Relaxed surfaces of HfRe2N6 (Pbcn)

Miller indices refer to the conventional cell with roughly a = 9.8 Å, b = 9.3 Å, c = 6.0 Å. A slab's termination, or an adsorbate's site, needn't be the most stable one. Unless it was free, the lattice is the bulk crystal's, which may come from another functional.

A (110) slab (8 Hf, 48 N and 16 Re atoms), relaxed in r2SCAN+rVV10 with the first 36 atoms held:
72
Lattice="5.9197 0 0 0 13.5575 0 0 0 30.126" pbc="T T F"
N 3.37 5.792 11.869
N 5.509 12.571 11.869
Hf 4.44 0.903 12.272
N 3.694 2.901 12.321
Hf 4.44 7.681 12.272
N 5.186 9.679 12.321
N 2.549 0.08 12.99
N 0.41 6.859 12.99
Re 3.455 4.447 13.076
Re 5.425 11.226 13.076
N 1.864 4.418 13.99
N 1.096 11.196 13.99
N 5.186 0.851 14.27
N 4.823 4.672 14.258
Re 0.495 5.586 14.274
N 3.694 7.63 14.27
N 4.056 11.451 14.258
Re 2.465 12.365 14.274
Re 5.425 1.53 15.852
N 1.096 2.444 15.868
N 0.734 6.264 15.856
Re 3.455 8.308 15.852
N 1.864 9.222 15.868
N 2.226 13.043 15.856
N 4.056 2.698 16.136
N 4.823 9.477 16.136
Re 2.465 2.669 17.05
Re 0.495 9.447 17.05
N 5.509 0.257 17.136
N 3.37 7.035 17.136
N 2.226 4.215 17.806
N 0.734 10.994 17.806
Hf 1.48 6.213 17.854
Hf 1.48 12.992 17.854
N 2.549 1.324 18.257
N 0.41 8.102 18.257
N 3.672 1.071 7.634
N 5.208 7.85 7.634
N 1.673 2.649 8.878
N 1.287 9.428 8.878
Re 3.371 1.892 9.055
Re 5.509 8.671 9.055
N 4.714 3.158 9.299
N 4.166 9.937 9.299
Re 0.415 3.026 10.118
Re 2.545 9.805 10.118
N 3.275 0.639 10.438
N 5.605 7.418 10.438
N 0.815 4.579 10.833
N 2.145 11.358 10.833
Hf 1.388 6.586 11.225
Hf 1.572 13.365 11.225
N 0.333 1.619 11.304
N 2.626 8.398 11.304
N 5.586 5.497 18.822
N 3.293 12.276 18.822
Hf 4.532 0.53 18.901
Hf 4.348 7.308 18.901
N 5.105 2.537 19.293
N 3.775 9.316 19.293
N 2.645 6.477 19.688
N 0.315 13.256 19.688
Re 5.505 4.089 20.009
Re 3.374 10.868 20.009
N 1.206 3.958 20.827
N 1.754 10.737 20.827
Re 2.549 5.223 21.071
Re 0.411 12.002 21.071
N 4.247 4.466 21.248
N 4.632 11.245 21.248
N 2.248 6.044 22.492
N 0.712 12.823 22.492

A (110) slab (8 Hf, 48 N and 16 Re atoms), relaxed in r2SCAN+rVV10:
72
Lattice="5.9197 0 0 0 13.5575 0 0 0 28.1587" pbc="T T F"
N 4.059 5.819 7.314
N 4.82 12.598 7.314
N 3.999 2.798 7.574
N 4.881 9.577 7.574
Hf 4.091 0.807 8.181
Hf 4.789 7.585 8.181
Re 3.896 4.397 8.36
Re 4.984 11.176 8.36
N 2.303 0.245 8.857
N 0.657 7.024 8.857
N 2.291 4.562 9.242
N 0.669 11.341 9.242
N 5.241 4.471 9.604
N 3.638 11.249 9.604
Re 0.83 5.516 9.791
Re 2.129 12.295 9.791
N 5.182 0.872 9.9
N 3.698 7.65 9.9
N 1.189 2.465 11.419
N 1.771 9.244 11.419
Re 5.485 1.597 11.465
N 0.979 5.937 11.477
Re 3.394 8.376 11.465
N 1.981 12.715 11.477
N 4.147 2.783 11.783
N 4.733 9.562 11.783
Re 2.524 2.68 12.645
Re 0.436 9.458 12.645
N 5.551 0.364 12.767
N 3.328 7.142 12.767
N 2.248 4.172 13.475
Hf 1.479 6.173 13.472
N 0.712 10.951 13.475
Hf 1.481 12.952 13.472
N 2.571 1.286 13.795
N 0.389 8.065 13.795
N 5.531 5.493 14.363
N 3.349 12.272 14.363
Hf 4.439 0.605 14.686
N 5.208 2.607 14.684
Hf 4.441 7.384 14.686
N 3.672 9.385 14.684
N 2.591 6.415 15.391
N 0.369 13.194 15.391
Re 5.484 4.099 15.514
Re 3.396 10.878 15.514
N 1.187 3.996 16.375
N 1.773 10.775 16.375
N 3.939 0.842 16.682
N 4.149 4.313 16.74
Re 2.525 5.181 16.693
N 4.941 7.621 16.682
N 4.731 11.092 16.74
Re 0.434 11.96 16.693
N 2.222 5.907 18.259
N 0.738 12.686 18.259
Re 3.79 1.263 18.368
Re 5.089 8.041 18.368
N 2.282 2.308 18.555
N 0.678 9.087 18.555
N 5.251 2.217 18.916
N 3.629 8.996 18.916
N 5.263 6.533 19.302
N 3.617 13.312 19.302
Re 0.936 2.382 19.799
Re 2.024 9.16 19.799
Hf 1.131 5.972 19.978
Hf 1.829 12.751 19.978
N 1.039 3.981 20.585
N 1.921 10.759 20.585
N 1.099 0.96 20.845
N 1.86 7.738 20.845

A (100) slab (8 Hf, 48 N and 16 Re atoms), relaxed in r2SCAN+rVV10 with the first 52 atoms held:
72
Lattice="5.9197 0 0 0 9.3453 0 0 0 36.8302" pbc="T T F"
N 0.41 0.774 12.139
N 3.37 8.571 12.139
N 1.864 4.488 12.411
N 4.823 4.857 12.411
N 3.694 2.233 12.463
N 0.734 7.112 12.463
Re 3.455 3.846 13.062
Re 0.495 5.499 13.062
Re 0.495 0.826 13.946
Re 3.455 8.519 13.946
N 0.734 2.44 14.545
N 3.694 6.905 14.545
N 4.823 0.185 14.597
N 1.864 9.161 14.597
N 3.37 3.899 14.869
N 0.41 5.447 14.869
Hf 1.48 3.852 15.96
Hf 4.44 5.493 15.96
N 5.509 3.899 17.05
N 2.549 5.447 17.05
N 4.056 0.185 17.322
N 1.096 9.161 17.322
N 2.226 2.44 17.374
N 5.186 6.905 17.374
Re 2.465 0.826 17.973
Re 5.425 8.519 17.973
Re 5.425 3.846 18.857
Re 2.465 5.499 18.857
N 5.186 2.233 19.456
N 1.096 4.488 19.508
N 4.056 4.857 19.508
N 2.226 7.112 19.456
N 2.549 0.774 19.78
N 5.509 8.571 19.78
Hf 4.44 0.821 20.871
Hf 1.48 8.525 20.871
N 0.41 0.774 21.961
N 3.37 8.571 21.961
N 1.864 4.488 22.233
N 4.823 4.857 22.233
N 3.694 2.233 22.285
N 0.734 7.112 22.285
Re 3.455 3.846 22.884
Re 0.495 5.499 22.884
Re 0.495 0.826 23.768
Re 3.455 8.519 23.768
N 4.823 0.185 24.419
N 0.734 2.44 24.367
N 3.694 6.905 24.367
N 1.864 9.161 24.419
N 3.37 3.899 24.691
N 0.41 5.447 24.691
N 4.326 0.536 7.436
N 1.367 8.809 7.436
N 2.057 2.247 7.577
N 5.017 7.098 7.577
Re 2.568 0.724 8.03
Re 5.528 8.621 8.03
N 2.605 0.618 9.942
N 5.565 8.727 9.942
Hf 4.288 0.651 11.055
Hf 1.328 8.694 11.055
Hf 1.328 4.021 25.776
Hf 4.288 5.324 25.776
N 5.565 4.055 26.888
N 2.605 5.291 26.888
Re 5.528 3.949 28.8
Re 2.568 5.397 28.8
N 5.017 2.425 29.253
N 2.057 6.92 29.253
N 1.367 4.137 29.394
N 4.326 5.209 29.394

A (110) slab (12 Hf, 72 N and 24 Re atoms), relaxed in r2SCAN+rVV10 with the first 48 atoms held:
108
Lattice="5.9197 0 0 0 13.5575 0 0 0 34.929" pbc="T T F"
N 2.226 4.215 13.437
N 0.734 10.994 13.437
Hf 1.48 6.213 13.485
Hf 1.48 12.992 13.485
N 2.549 1.324 13.888
N 0.41 8.102 13.888
N 5.509 5.455 14.27
N 3.37 12.234 14.27
Hf 4.44 0.566 14.674
N 5.186 2.564 14.722
Hf 4.44 7.344 14.674
N 3.694 9.342 14.722
N 2.549 6.522 15.392
N 0.41 13.301 15.392
Re 5.425 4.11 15.478
Re 3.455 10.889 15.478
N 1.096 4.081 16.392
N 1.864 10.859 16.392
N 3.694 0.514 16.672
N 4.056 4.335 16.659
Re 2.465 5.249 16.675
N 5.186 7.293 16.672
N 4.823 11.114 16.659
Re 0.495 12.028 16.675
Re 3.455 1.193 18.254
N 1.864 2.107 18.27
N 2.226 5.927 18.257
Re 5.425 7.971 18.254
N 1.096 8.885 18.27
N 0.734 12.706 18.257
N 4.823 2.361 18.537
N 4.056 9.14 18.537
Re 0.495 2.332 19.451
N 5.509 6.698 19.537
Re 2.465 9.11 19.451
N 3.37 13.477 19.537
N 0.734 3.878 20.207
N 2.226 10.657 20.207
Hf 1.48 5.876 20.255
Hf 1.48 12.655 20.255
N 0.41 0.987 20.659
N 2.549 7.765 20.659
N 3.37 5.118 21.041
N 5.509 11.897 21.041
Hf 4.44 0.229 21.444
Hf 4.44 7.007 21.444
N 3.694 2.227 21.492
N 5.186 9.006 21.492
N 4.056 5.85 7.328
N 4.824 12.629 7.328
N 4.004 2.839 7.596
N 4.875 9.617 7.596
Hf 4.086 0.84 8.178
Hf 4.794 7.619 8.178
Re 3.898 4.435 8.385
Re 4.981 11.214 8.385
N 2.293 0.282 8.837
N 0.666 7.061 8.837
N 2.293 4.598 9.269
N 0.667 11.377 9.269
N 5.244 4.519 9.629
N 3.635 11.298 9.629
Re 0.834 5.568 9.798
Re 2.125 12.347 9.798
N 5.17 0.89 9.902
N 3.71 7.669 9.902
Re 5.459 1.585 11.482
N 1.161 2.454 11.466
N 0.982 6.027 11.474
Re 3.42 8.364 11.482
N 1.799 9.232 11.466
N 1.978 12.805 11.474
N 4.114 2.76 11.803
N 4.766 9.539 11.803
Re 2.501 2.682 12.684
Re 0.459 9.461 12.684
N 5.51 0.329 12.765
N 3.369 7.108 12.765
Re 3.419 3.759 22.245
N 0.409 6.113 22.164
Re 5.461 10.538 22.245
N 2.55 12.891 22.164
N 1.806 3.681 23.126
N 1.154 10.46 23.126
Re 0.46 4.857 23.447
Re 2.5 11.635 23.447
N 4.938 0.415 23.455
N 4.759 3.988 23.463
N 3.942 7.194 23.455
N 4.121 10.767 23.463
N 0.75 5.552 25.027
N 2.21 12.331 25.027
Re 5.085 0.874 25.131
Re 3.794 7.652 25.131
N 0.676 1.923 25.3
N 2.284 8.702 25.3
N 3.627 1.843 25.66
N 5.253 8.622 25.66
N 3.626 6.16 26.092
N 5.253 12.939 26.092
Re 2.022 2.006 26.544
Re 0.938 8.785 26.544
Hf 1.834 5.601 26.751
Hf 1.126 12.38 26.751
N 1.915 3.603 27.333
N 1.044 10.382 27.333
N 1.864 0.592 27.601
N 1.096 7.371 27.601
